Relaxed structures: P213 RuGe(100) on Fm-3m PbTe(100)

1 cell of RuGe(100) on 1 of PbTe(100), with [001] along [011]; the film is strained by −5.0% and −5.0% in the plane and +7.2% along its normal. The learned potential PET-MAD placed the film on the substrate, for up to three pairs of terminations. DFT then relaxed up to 6 Å on each side of the interface, with the rest of the substrate held and the rest of the film rigid, and the same atoms of each slab alone.

The interface (20 Ge, 7 Pb, 20 Ru and 7 Te atoms), relaxed in r2SCAN+rVV10:
54
Lattice="4.6017 0 0 0 4.6017 0 0 0 60.48" pbc="T T F"
Te 2.296 2.303 7.108
Pb 4.596 0.011 7.258
Pb 2.304 2.302 10.23
Te 0 4.597 10.329
Pb 0 0 13.623
Te 2.301 2.301 13.623
Te 0 0 16.877
Pb 2.301 2.301 16.877
Pb 0 0 20.13
Te 2.301 2.301 20.13
Pb 2.357 2.247 23.26
Te 4.59 0.032 23.353
Te 1.892 2.794 26.497
Pb 4.087 0.598 26.905
Ru 2.591 2.12 28.983
Ge 0.235 2.954 29.282
Ge 2.449 4.444 29.872
Ru 0.208 0.679 30.29
Ru 3.652 3.077 31.626
Ge 1.454 2.148 31.777
Ge 3.747 0.704 32.57
Ru 1.349 4.366 32.857
Ru 2.505 2.057 34.18
Ge 0.103 2.971 34.402
Ge 2.406 4.427 35.156
Ru 0.216 0.76 35.445
Ru 3.628 3.079 36.765
Ge 1.417 2.165 37.041
Ge 3.735 0.711 37.749
Ru 1.322 4.378 38.041
Ru 2.511 2.058 39.359
Ge 0.12 2.973 39.635
Ge 2.406 4.427 40.345
Ru 0.216 0.76 40.635
Ru 3.628 3.079 41.954
Ge 1.417 2.165 42.23
Ge 3.735 0.711 42.939
Ru 1.322 4.378 43.23
Ru 2.511 2.058 44.549
Ge 0.12 2.973 44.824
Ge 2.406 4.427 45.535
Ru 0.216 0.76 45.824
Ru 3.628 3.079 47.144
Ge 1.417 2.165 47.42
Ge 3.735 0.711 48.128
Ru 1.337 4.389 48.427
Ru 2.51 2.074 49.733
Ge 0.109 2.993 49.972
Ge 2.421 4.462 50.8
Ru 0.199 0.771 50.972
Ru 3.726 3.011 52.278
Ge 1.482 2.19 52.602
Ru 1.416 4.495 53.323
Ge 3.727 0.663 53.403

The strained slab of P213 RuGe(100) alone (20 Ge and 20 Ru atoms), relaxed in r2SCAN+rVV10:
40
Lattice="4.6017 0 0 0 4.6017 0 0 0 38.4" pbc="T T F"
Ge 0.063 2.941 7.103
Ru 2.375 2.162 7.166
Ge 2.402 4.466 7.819
Ru 0.15 0.687 8.243
Ru 3.665 3.098 9.544
Ge 1.452 2.178 9.648
Ge 3.733 0.716 10.515
Ru 1.328 4.377 10.76
Ru 2.485 2.063 12.094
Ge 0.089 2.977 12.312
Ge 2.387 4.433 13.067
Ru 0.198 0.766 13.356
Ru 3.61 3.084 14.675
Ge 1.398 2.171 14.951
Ge 3.716 0.717 15.66
Ru 1.304 4.383 15.951
Ru 2.493 2.064 17.27
Ge 0.102 2.978 17.545
Ge 2.387 4.433 18.256
Ru 0.198 0.766 18.545
Ru 3.61 3.084 19.865
Ge 1.398 2.171 20.141
Ge 3.716 0.717 20.849
Ru 1.304 4.383 21.141
Ru 2.493 2.064 22.459
Ge 0.102 2.978 22.735
Ge 2.387 4.433 23.446
Ru 0.198 0.766 23.735
Ru 3.61 3.084 25.054
Ge 1.398 2.171 25.33
Ge 3.716 0.717 26.039
Ru 1.319 4.395 26.338
Ru 2.491 2.08 27.644
Ge 0.091 2.998 27.883
Ge 2.402 4.467 28.711
Ru 0.18 0.777 28.883
Ru 3.708 3.017 30.189
Ge 1.464 2.196 30.513
Ru 1.398 4.501 31.233
Ge 3.708 0.669 31.313
